Relaxed structures from a DFT study of OH on N's site in free-standing monolayer h-BN

They can include metastable forms and reference structures, such as a clean host or a free molecule. Learned potentials proposed many of the starting structures, and made any amorphous part.

A slab (B81HN80O, charge +1, net moment 1 μB), relaxed in HSE06:
163
Lattice="22.4557 0 0 -11.2278 19.4472 0 0 0 16" pbc="T T F"
B 1.313 2.159 7.115
B 14.968 0.001 7.349
N 4.992 10.082 7.349
N 7.487 10.083 7.342
N 9.983 10.083 7.349
B 3.744 10.804 7.349
B 6.239 10.803 7.339
B 8.735 10.802 7.341
N 3.743 12.244 7.338
N 6.239 12.244 7.33
N 8.735 12.244 7.337
B 2.495 12.964 7.343
B 4.991 12.963 7.33
B 7.486 12.962 7.332
B 9.981 12.96 7.349
N 2.495 14.405 7.34
N 4.992 14.405 7.328
N 7.488 14.406 7.335
B 3.742 15.125 7.333
B 6.237 15.123 7.332
N 3.744 16.567 7.335
N 6.24 16.567 7.339
B 2.494 17.286 7.345
B 4.988 17.285 7.339
N 4.992 18.728 7.346
B 9.982 0.002 7.399
B 12.475 0.001 7.363
B 17.46 0 7.356
O -0.023 1.421 7.423
N 7.486 1.443 7.446
N 9.981 1.442 7.397
N 12.477 1.441 7.367
N 14.973 1.441 7.355
N 17.47 1.44 7.362
N 19.969 1.435 7.39
B 8.74 2.165 7.413
B 11.231 2.163 7.379
B 13.723 2.162 7.361
B 16.215 2.163 7.359
B 18.704 2.165 7.371
B 21.175 2.173 7.386
N -1.233 3.583 7.354
N 1.251 3.591 7.355
N 6.241 3.604 7.442
N 8.736 3.603 7.401
N 11.23 3.602 7.376
N 13.726 3.601 7.365
N 16.222 3.6 7.364
N 18.719 3.597 7.366
B -2.495 4.319 7.361
B 0.018 4.322 7.364
B 2.487 4.328 7.429
B 5.003 4.332 7.439
B 7.495 4.328 7.409
B 9.986 4.324 7.382
B 12.478 4.323 7.369
B 14.971 4.323 7.365
B 17.464 4.323 7.366
N -2.489 5.752 7.371
N 0.005 5.754 7.391
N 2.496 5.759 7.423
N 4.993 5.762 7.407
N 7.489 5.763 7.387
N 9.983 5.763 7.373
N 12.478 5.762 7.368
N 14.974 5.761 7.369
N 17.47 5.759 7.37
B -3.741 6.48 7.374
B -1.244 6.48 7.383
B 1.25 6.485 7.399
B 3.746 6.485 7.409
B 6.244 6.487 7.386
B 8.739 6.485 7.372
B 11.232 6.483 7.367
B 13.725 6.483 7.368
B 16.219 6.482 7.372
N -3.739 7.917 7.381
N -1.245 7.916 7.386
N 1.249 7.92 7.388
N 3.744 7.92 7.386
N 6.24 7.923 7.367
N 8.736 7.923 7.358
N 11.231 7.923 7.361
N 13.726 7.922 7.37
N 16.221 7.921 7.378
B -4.988 8.641 7.382
B -2.493 8.64 7.384
B 0.001 8.643 7.383
B 2.497 8.644 7.38
B 4.993 8.644 7.367
B 7.489 8.644 7.355
B 9.984 8.643 7.355
B 12.478 8.642 7.365
B 14.972 8.642 7.376
N -4.989 10.081 7.388
N -2.494 10.08 7.385
N 0.001 10.081 7.376
N 2.496 10.082 7.363
N 12.477 10.083 7.365
N 14.972 10.082 7.381
B -6.236 10.801 7.388
B -3.742 10.801 7.389
B -1.247 10.803 7.38
B 1.248 10.803 7.365
B 11.23 10.801 7.356
B 13.725 10.801 7.375
N -6.238 12.244 7.396
N -3.743 12.243 7.395
N -1.248 12.243 7.378
N 1.247 12.244 7.356
N 11.229 12.244 7.358
N 13.723 12.244 7.382
B -7.485 12.96 7.396
B -4.99 12.962 7.402
B -2.495 12.963 7.389
B 0 12.964 7.366
B 12.476 12.959 7.375
N -7.488 14.407 7.411
N -4.993 14.406 7.414
N -2.497 14.406 7.396
N -0.001 14.406 7.366
N 9.982 14.406 7.357
N 12.475 14.406 7.387
B -6.238 15.12 7.424
B -3.743 15.124 7.413
B -1.248 15.125 7.384
B 1.247 15.125 7.352
B 8.732 15.12 7.35
B 11.227 15.117 7.38
B 13.721 15.118 7.412
N -8.739 16.572 7.443
N -3.747 16.569 7.43
N -1.25 16.568 7.391
N 1.247 16.567 7.355
N 8.736 16.568 7.365
N 11.228 16.569 7.401
B -2.495 17.287 7.416
B 0 17.287 7.374
B 7.482 17.281 7.355
B 9.977 17.274 7.392
B 12.47 17.275 7.442
N -2.498 18.73 7.424
N -0.001 18.728 7.377
N 2.496 18.728 7.35
N 7.487 18.727 7.364
N 9.982 18.734 7.41
B 8.719 19.441 7.386
B 11.211 19.42 7.447
B 4.998 0.001 7.531
B 7.49 0.003 7.454
N 4.99 1.446 7.54
B 6.254 2.17 7.47
N 3.745 3.601 7.484
N -6.243 16.568 7.45
B -7.485 17.274 7.469
B -4.99 17.284 7.457
N -9.989 18.745 7.499
N -7.494 18.73 7.535
N -4.997 18.732 7.487
B 3.791 2.195 7.586
B -8.729 19.407 7.593
N 2.47 1.453 7.865
H 2.324 1.571 8.885

A slab (B81HN80O), relaxed in HSE06:
163
Lattice="22.4557 0 0 -11.2278 19.4472 0 0 0 16" pbc="T T F"
B 7.485 0.003 7.047
B 9.98 0.002 7.015
B 12.475 0.001 7.003
B 14.97 0.001 7.004
B 17.463 0 7.014
N 9.982 1.442 7.022
N 12.477 1.442 7.011
N 14.973 1.441 7.014
N 17.468 1.44 7.031
B 8.733 2.163 7.042
B 11.229 2.162 7.019
B 13.724 2.162 7.017
B 16.218 2.162 7.029
N 8.735 3.603 7.048
N 11.231 3.603 7.026
N 13.727 3.602 7.026
N 16.223 3.601 7.043
B 9.982 4.323 7.038
B 12.478 4.323 7.029
B 14.974 4.322 7.038
N 9.984 5.764 7.04
N 12.479 5.763 7.034
N 14.975 5.762 7.045
B 8.735 6.483 7.048
B 11.23 6.484 7.037
B 13.726 6.483 7.04
N 6.241 7.924 7.048
N 8.736 7.925 7.04
N 11.231 7.925 7.038
N 13.727 7.924 7.043
B 2.498 8.641 7.046
B 4.992 8.642 7.041
B 7.487 8.644 7.037
B 9.983 8.645 7.037
B 12.479 8.645 7.041
B 14.974 8.644 7.046
N -4.987 10.083 7.043
N -2.492 10.081 7.036
N 0.002 10.082 7.027
N 2.497 10.083 7.022
N 4.992 10.084 7.022
N 7.488 10.085 7.026
N 9.983 10.086 7.034
N 12.479 10.086 7.043
N 14.973 10.085 7.045
B -6.235 10.806 7.043
B -3.739 10.803 7.035
B -1.245 10.802 7.025
B 1.25 10.802 7.017
B 3.744 10.803 7.015
B 6.239 10.804 7.019
B 8.735 10.805 7.028
B 11.231 10.806 7.04
B 13.726 10.807 7.046
N -6.237 12.248 7.043
N -3.742 12.245 7.028
N -1.246 12.244 7.013
N 1.249 12.244 7.004
N 3.744 12.245 7.003
N 6.24 12.245 7.011
N 8.736 12.247 7.026
N 11.23 12.248 7.045
B -4.989 12.968 7.035
B -2.494 12.965 7.018
B 0.001 12.964 7.005
B 2.496 12.964 6.999
B 4.991 12.964 7.003
B 7.487 12.965 7.017
B 9.983 12.967 7.038
N -4.991 14.409 7.036
N -2.495 14.406 7.013
N 0.001 14.406 6.999
N 2.496 14.406 6.993
N 4.991 14.406 6.998
N 7.487 14.407 7.014
N 9.983 14.41 7.043
B -3.743 15.129 7.025
B -1.247 15.127 7.005
B 1.248 15.126 6.994
B 3.743 15.125 6.993
B 6.238 15.124 7.004
B 8.734 15.125 7.029
N -3.743 16.569 7.028
N -1.247 16.567 7.004
N 1.248 16.567 6.993
N 3.744 16.567 6.992
N 6.238 16.566 7.001
N 8.733 16.568 7.03
B -2.495 17.289 7.017
B 0 17.287 6.999
B 2.495 17.287 6.993
B 4.989 17.286 6.997
B 7.484 17.284 7.014
N -2.494 18.729 7.022
N 0.001 18.728 7.003
N 2.496 18.728 6.998
N 4.991 18.727 7.002
N 7.484 18.726 7.017
B 8.725 19.442 7.043
B 4.99 0.008 7.114
O -0.051 1.411 7.144
N 4.992 1.444 7.135
N 7.487 1.443 7.056
N 19.963 1.435 7.064
B 6.237 2.163 7.099
B 18.71 2.162 7.061
B 21.191 2.156 7.139
N 6.241 3.603 7.113
N 18.721 3.597 7.089
B -2.482 4.311 7.138
B 7.486 4.322 7.075
B 17.471 4.321 7.068
N -2.486 5.75 7.115
N 0.007 5.755 7.137
N 2.499 5.762 7.135
N 4.994 5.764 7.113
N 7.489 5.764 7.067
N 17.472 5.759 7.072
B -3.734 6.476 7.083
B -1.237 6.475 7.103
B 1.254 6.479 7.114
B 3.744 6.48 7.099
B 6.239 6.482 7.075
B 16.223 6.482 7.056
N -3.737 7.917 7.063
N -1.243 7.917 7.064
N 1.251 7.921 7.065
N 3.745 7.923 7.056
N 16.223 7.922 7.052
B -4.984 8.641 7.052
B -2.489 8.639 7.054
B 0.005 8.64 7.051
N 13.725 12.249 7.052
B -7.484 12.971 7.052
B 12.478 12.969 7.056
N -7.487 14.413 7.063
N 12.476 14.412 7.072
B -8.734 15.137 7.083
B -6.238 15.133 7.054
B 11.23 15.13 7.068
N -8.738 16.58 7.115
N -6.241 16.573 7.065
N 11.228 16.575 7.089
B -9.983 17.303 7.138
B -7.486 17.3 7.103
B -4.991 17.292 7.051
B 9.98 17.283 7.061
N -7.488 18.736 7.137
N -4.99 18.73 7.065
N 9.977 18.731 7.064
B 11.215 19.435 7.139
B 2.505 0.032 7.25
N -1.23 3.578 7.204
B 0.033 4.314 7.25
B 4.989 4.321 7.162
N -9.992 18.754 7.204
B 3.74 2.16 7.256
N 3.75 3.605 7.259
B 2.493 4.319 7.256
N 2.509 1.443 7.383
N 1.256 3.612 7.383
B 1.3 2.191 7.84
H 1.005 2.02 9.008

A slab (B81HN80O, charge +2), relaxed in rev-vdW-DF2:
163
Lattice="22.5838 0 0 -11.2919 19.5581 0 0 0 16" pbc="T T F"
B 12.547 0.002 7.242
B 15.051 0.003 7.239
N 10.038 1.451 7.248
N 12.547 1.451 7.233
N 15.056 1.451 7.232
N 17.566 1.452 7.244
B 11.296 2.177 7.232
B 13.798 2.177 7.224
B 16.299 2.179 7.229
N 8.786 3.625 7.238
N 11.293 3.624 7.216
N 13.8 3.624 7.211
N 16.308 3.624 7.215
N 18.817 3.623 7.234
B 7.545 4.356 7.247
B 10.045 4.352 7.215
B 12.547 4.351 7.204
B 15.048 4.352 7.204
B 17.549 4.355 7.214
B 20.048 4.362 7.239
N -2.513 5.793 7.217
N -0.003 5.788 7.247
N 7.532 5.797 7.221
N 10.039 5.797 7.197
N 12.547 5.797 7.188
N 15.054 5.797 7.189
N 17.562 5.796 7.198
B -1.268 6.529 7.221
B 6.287 6.528 7.226
B 8.791 6.525 7.199
B 11.295 6.523 7.184
B 13.798 6.523 7.181
B 16.302 6.525 7.186
B 18.806 6.527 7.199
N -3.767 7.967 7.19
N -1.257 7.964 7.209
N 1.254 7.959 7.232
N 3.765 7.962 7.234
N 6.276 7.968 7.208
N 8.785 7.969 7.184
N 11.293 7.969 7.171
N 13.8 7.969 7.169
N 16.308 7.969 7.176
B -2.516 8.696 7.197
B -0.003 8.695 7.216
B 2.512 8.695 7.229
B 5.025 8.696 7.215
B 7.534 8.696 7.191
B 10.041 8.694 7.172
B 12.546 8.693 7.165
B 15.052 8.693 7.168
B 17.559 8.695 7.18
N -5.021 10.141 7.178
N -2.511 10.139 7.196
N -0.001 10.136 7.213
N 2.51 10.136 7.22
N 5.02 10.138 7.208
N 7.529 10.141 7.185
N 10.038 10.141 7.166
N 12.546 10.141 7.158
N 15.054 10.141 7.164
B -3.767 10.865 7.189
B -1.257 10.866 7.207
B 1.255 10.866 7.218
B 3.766 10.866 7.215
B 6.276 10.865 7.197
B 8.785 10.864 7.175
B 11.292 10.862 7.161
B 13.8 10.861 7.16
B 16.308 10.863 7.171
N -6.275 12.314 7.177
N -3.766 12.313 7.197
N -1.256 12.312 7.214
N 1.255 12.311 7.222
N 3.765 12.312 7.217
N 6.275 12.314 7.2
N 8.784 12.314 7.179
N 11.292 12.314 7.163
N 13.8 12.314 7.163
B -5.019 13.034 7.194
B -2.51 13.037 7.212
B 0 13.038 7.223
B 2.51 13.038 7.224
B 5.019 13.037 7.213
B 7.529 13.035 7.194
B 10.037 13.031 7.175
B 12.546 13.028 7.167
B 15.055 13.03 7.176
N -7.53 14.487 7.195
N -5.021 14.487 7.213
N -2.512 14.488 7.227
N -0.001 14.487 7.233
N 2.51 14.487 7.231
N 5.021 14.488 7.223
N 7.531 14.489 7.208
N 10.039 14.488 7.191
N 12.546 14.487 7.184
B -6.272 15.2 7.218
B -3.763 15.207 7.232
B -1.254 15.211 7.237
B 1.255 15.211 7.236
B 3.764 15.211 7.231
B 6.273 15.208 7.222
B 8.782 15.202 7.21
B 11.291 15.195 7.199
B 13.801 15.195 7.204
N -8.786 16.662 7.248
N 1.255 16.662 7.243
N 3.767 16.662 7.239
N 6.278 16.663 7.237
N 8.788 16.665 7.236
N 11.292 16.662 7.233
B 0.001 17.385 7.249
B 2.508 17.386 7.242
B 5.016 17.384 7.241
B 7.523 17.378 7.246
N -0.001 18.836 7.25
N 2.51 18.836 7.242
N 5.021 18.837 7.244
B 7.539 0.002 7.298
B 10.042 0.003 7.257
B 17.554 0.002 7.25
N 20.08 1.449 7.285
N 7.53 1.452 7.291
B 6.301 2.185 7.322
B 8.795 2.179 7.257
B 18.795 2.184 7.252
B 21.257 2.211 7.31
N -1.254 3.618 7.279
N 6.278 3.625 7.291
B -0.021 4.37 7.283
B 5.046 4.365 7.303
N 2.508 5.783 7.292
N 5.022 5.795 7.259
B 1.254 6.528 7.256
B 3.775 6.527 7.261
N -6.277 16.66 7.257
N -3.768 16.663 7.258
N -1.257 16.662 7.25
B -7.522 17.359 7.285
B -5.014 17.377 7.281
B -2.506 17.384 7.262
B 10.034 17.365 7.255
B 12.545 17.353 7.267
N -5.024 18.838 7.325
N -2.512 18.837 7.273
N 7.533 18.838 7.261
N 10.044 18.848 7.301
B 8.762 19.553 7.284
O 0.001 1.457 7.395
N 5.02 1.453 7.407
N 1.243 3.604 7.364
N 3.768 3.624 7.384
B 2.525 4.365 7.355
N -10.039 18.845 7.355
N -7.532 18.833 7.382
B 11.281 19.499 7.354
B -6.253 19.552 7.382
B 1.23 2.226 7.485
B 3.838 2.215 7.48
B -8.771 19.486 7.462
N 2.495 1.447 7.8
H 2.527 1.434 8.842

A slab (B81HN80O, charge +1, net moment 1 μB), relaxed in rev-vdW-DF2:
163
Lattice="22.5838 0 0 -11.2919 19.5581 0 0 0 16" pbc="T T F"
B 12.547 0.001 7.049
B 15.055 0.001 7.048
N 2.509 14.488 7.048
N 5.019 14.488 7.047
B 1.255 15.212 7.049
B 3.764 15.211 7.046
B 6.273 15.211 7.048
N 1.255 16.661 7.047
N 3.765 16.661 7.044
N 6.274 16.661 7.046
B 0 17.385 7.05
B 2.509 17.385 7.045
B 5.018 17.385 7.044
N 2.51 18.834 7.046
N 5.02 18.835 7.046
B 5.022 0.003 7.124
B 7.53 0 7.077
B 10.038 0 7.057
B 17.561 0 7.054
N 5.02 1.449 7.141
N 7.528 1.449 7.084
N 10.037 1.449 7.06
N 12.547 1.449 7.052
N 15.057 1.449 7.054
N 17.567 1.449 7.064
N 20.079 1.445 7.093
B 6.275 2.172 7.114
B 8.785 2.174 7.072
B 11.293 2.174 7.057
B 13.801 2.174 7.055
B 16.309 2.175 7.063
B 18.812 2.176 7.087
N 6.273 3.622 7.122
N 8.783 3.622 7.076
N 11.292 3.622 7.06
N 13.802 3.623 7.059
N 16.313 3.622 7.071
N 18.824 3.618 7.107
B -2.507 4.34 7.144
B 7.53 4.346 7.095
B 10.038 4.347 7.067
B 12.548 4.348 7.061
B 15.056 4.347 7.067
B 17.564 4.347 7.089
N -2.504 5.785 7.124
N 0.002 5.79 7.141
N 2.51 5.796 7.144
N 5.018 5.795 7.124
N 7.527 5.795 7.089
N 10.038 5.795 7.068
N 12.547 5.795 7.064
N 15.057 5.795 7.071
N 17.568 5.792 7.091
B -3.763 6.515 7.1
B -1.253 6.518 7.115
B 1.259 6.521 7.127
B 3.764 6.521 7.116
B 6.274 6.522 7.096
B 8.785 6.521 7.074
B 11.293 6.519 7.065
B 13.801 6.52 7.067
B 16.311 6.519 7.079
N -3.762 7.963 7.086
N -1.254 7.964 7.089
N 1.255 7.966 7.093
N 3.765 7.968 7.086
N 6.274 7.968 7.077
N 8.783 7.968 7.069
N 11.292 7.968 7.066
N 13.802 7.968 7.069
N 16.312 7.967 7.077
B -5.018 8.691 7.078
B -2.508 8.691 7.082
B 0 8.691 7.082
B 2.511 8.694 7.081
B 5.021 8.694 7.074
B 7.529 8.693 7.068
B 10.038 8.694 7.065
B 12.548 8.693 7.067
B 15.056 8.692 7.072
N -5.018 10.14 7.073
N -2.509 10.139 7.071
N 0 10.139 7.068
N 2.51 10.141 7.065
N 5.019 10.141 7.062
N 7.529 10.141 7.061
N 10.038 10.142 7.063
N 12.547 10.142 7.068
N 15.056 10.141 7.071
B -6.273 10.866 7.072
B -3.764 10.864 7.07
B -1.256 10.865 7.066
B 1.256 10.866 7.062
B 3.764 10.866 7.059
B 6.274 10.867 7.058
B 8.784 10.866 7.061
B 11.292 10.865 7.066
B 13.801 10.866 7.071
N -6.274 12.315 7.071
N -3.765 12.314 7.066
N -1.255 12.313 7.06
N 1.254 12.313 7.056
N 3.764 12.314 7.053
N 6.274 12.315 7.053
N 8.784 12.315 7.059
N 11.292 12.316 7.069
N 13.801 12.316 7.075
B -7.529 13.04 7.076
B -5.02 13.039 7.069
B -2.509 13.039 7.061
B -0.001 13.038 7.056
B 2.509 13.039 7.052
B 5.02 13.039 7.05
B 7.529 13.038 7.055
B 10.038 13.038 7.065
B 12.546 13.039 7.077
N -7.531 14.492 7.083
N -5.021 14.489 7.069
N -2.511 14.487 7.059
N -0.001 14.487 7.052
N 7.529 14.488 7.053
N 10.038 14.49 7.069
N 12.546 14.491 7.088
B -8.786 15.215 7.097
B -6.274 15.213 7.079
B -3.765 15.211 7.064
B -1.256 15.212 7.054
B 8.783 15.209 7.062
B 11.292 15.211 7.086
N -8.788 16.67 7.121
N -6.277 16.664 7.085
N -3.766 16.662 7.065
N -1.256 16.661 7.053
N 8.784 16.663 7.063
N 11.291 16.666 7.104
B -10.042 17.39 7.141
B -7.528 17.387 7.111
B -5.02 17.385 7.079
B -2.509 17.386 7.06
B 7.526 17.381 7.053
B 10.036 17.377 7.086
N -7.531 18.838 7.138
N -5.02 18.835 7.089
N -2.51 18.834 7.062
N 0 18.834 7.051
N 7.528 18.834 7.056
N 10.036 18.84 7.092
B 8.772 19.552 7.077
B 2.518 0.011 7.221
O -0.038 1.427 7.173
B 3.768 2.167 7.23
B 21.301 2.176 7.155
N -1.242 3.603 7.199
N 3.763 3.621 7.232
B 0.014 4.348 7.224
B 5.022 4.348 7.157
B 2.506 4.353 7.232
N -10.047 18.854 7.197
B 11.281 19.533 7.154
N 2.519 1.444 7.318
N 1.255 3.632 7.319
B 1.294 2.196 7.729
H 1.123 2.097 8.956

A slab (B81HN80O), relaxed in rev-vdW-DF2:
163
Lattice="22.5838 0 0 -11.2919 19.5581 0 0 0 16" pbc="T T F"
B 7.526 0.003 7.045
B 10.035 0.001 7.005
B 12.544 0 6.987
B 15.053 0 6.987
B 17.56 -0.001 7.002
N 10.037 1.45 7.022
N 12.546 1.449 7.001
N 15.056 1.449 7.001
N 17.565 1.447 7.02
B 11.291 2.174 7.018
B 13.8 2.174 7.007
B 16.308 2.173 7.019
N 11.293 3.623 7.033
N 13.803 3.622 7.021
N 16.314 3.621 7.035
B 12.547 4.347 7.031
B 15.057 4.346 7.031
N 12.548 5.796 7.04
N 15.059 5.794 7.039
B 13.803 6.52 7.039
B 16.314 6.518 7.048
N 13.803 7.969 7.039
N 16.313 7.966 7.041
B -5.015 8.689 7.038
B -2.505 8.687 7.048
B 12.548 8.693 7.043
B 15.058 8.693 7.036
N -5.017 10.139 7.022
N -2.508 10.137 7.021
N 0 10.138 7.027
N 2.51 10.14 7.038
N 5.019 10.141 7.049
N 10.038 10.143 7.05
N 12.548 10.143 7.042
N 15.057 10.142 7.03
B -6.272 10.866 7.023
B -3.762 10.864 7.014
B -1.254 10.863 7.012
B 1.255 10.863 7.02
B 3.764 10.864 7.032
B 6.273 10.865 7.042
B 8.783 10.866 7.046
B 11.293 10.867 7.045
B 13.802 10.868 7.036
N -6.274 12.317 7.018
N -3.765 12.314 7
N -1.255 12.313 6.992
N 1.254 12.313 6.996
N 3.764 12.314 7.009
N 6.273 12.314 7.024
N 8.783 12.316 7.037
N 11.293 12.317 7.045
N 13.801 12.318 7.039
B -7.529 13.044 7.032
B -5.019 13.041 7.008
B -2.51 13.038 6.99
B -0.001 13.037 6.986
B 2.508 13.037 6.994
B 5.018 13.037 7.008
B 7.528 13.038 7.025
B 10.038 13.04 7.041
B 12.547 13.042 7.048
N -7.532 14.494 7.044
N -5.022 14.491 7.008
N -2.511 14.488 6.983
N -0.001 14.487 6.974
N 2.508 14.487 6.979
N 5.018 14.487 6.993
N 7.528 14.488 7.015
N 10.037 14.491 7.042
B -6.276 15.219 7.033
B -3.766 15.214 6.997
B -1.257 15.212 6.977
B 1.253 15.211 6.972
B 3.762 15.21 6.981
B 6.272 15.21 6.999
B 8.782 15.21 7.027
N -6.278 16.667 7.049
N -3.767 16.663 7.005
N -1.256 16.661 6.978
N 1.253 16.66 6.969
N 3.763 16.66 6.975
N 6.272 16.66 6.991
N 8.781 16.661 7.025
B -5.021 17.39 7.037
B -2.512 17.387 6.996
B -0.002 17.385 6.976
B 2.507 17.385 6.973
B 5.016 17.384 6.982
B 7.525 17.381 7.006
N -2.511 18.835 7.01
N -0.001 18.834 6.985
N 2.508 18.834 6.978
N 5.017 18.833 6.986
N 7.525 18.832 7.007
B 8.772 19.552 7.036
B 5.017 0.007 7.12
O -0.052 1.419 7.143
N 20.074 1.443 7.059
N 7.527 1.45 7.069
B 6.271 2.175 7.122
B 8.781 2.174 7.054
B 18.814 2.174 7.056
B 21.308 2.169 7.141
N 6.275 3.623 7.148
N 8.783 3.623 7.071
N 18.826 3.616 7.087
B -2.498 4.335 7.143
B 7.527 4.346 7.109
B 10.037 4.347 7.056
B 17.568 4.345 7.062
N -2.502 5.782 7.12
N 7.53 5.796 7.107
N 10.039 5.796 7.063
N 17.569 5.791 7.066
B -3.757 6.512 7.08
B -1.245 6.51 7.113
B 1.26 6.515 7.141
B 3.764 6.517 7.14
B 6.273 6.519 7.118
B 8.783 6.52 7.08
B 11.292 6.52 7.051
N -3.76 7.961 7.054
N -1.251 7.961 7.069
N 1.256 7.966 7.087
N 3.765 7.968 7.094
N 6.274 7.969 7.089
N 8.784 7.969 7.071
N 11.294 7.969 7.051
B 0.003 8.688 7.06
B 2.51 8.69 7.073
B 5.019 8.691 7.078
B 7.528 8.692 7.071
B 10.038 8.693 7.057
N 7.529 10.142 7.053
N 12.545 14.493 7.063
B -8.785 15.222 7.071
B 11.292 15.215 7.063
N -8.79 16.674 7.108
N 11.29 16.669 7.085
B -10.042 17.4 7.135
B -7.531 17.398 7.096
B 10.035 17.38 7.056
N -7.533 18.843 7.139
N -5.02 18.837 7.061
N 10.032 18.837 7.059
B 11.277 19.542 7.138
N 5.019 1.451 7.154
N -1.24 3.597 7.215
B 5.017 4.345 7.202
N 0.005 5.786 7.157
N 2.511 5.794 7.172
N 5.021 5.796 7.158
N -10.051 18.859 7.207
B 2.517 0.031 7.257
B 3.759 2.172 7.281
N 3.77 3.625 7.296
B 0.031 4.337 7.268
B 2.506 4.343 7.289
N 2.521 1.45 7.4
N 1.261 3.631 7.408
B 1.304 2.2 7.859
H 0.999 2.019 9.031
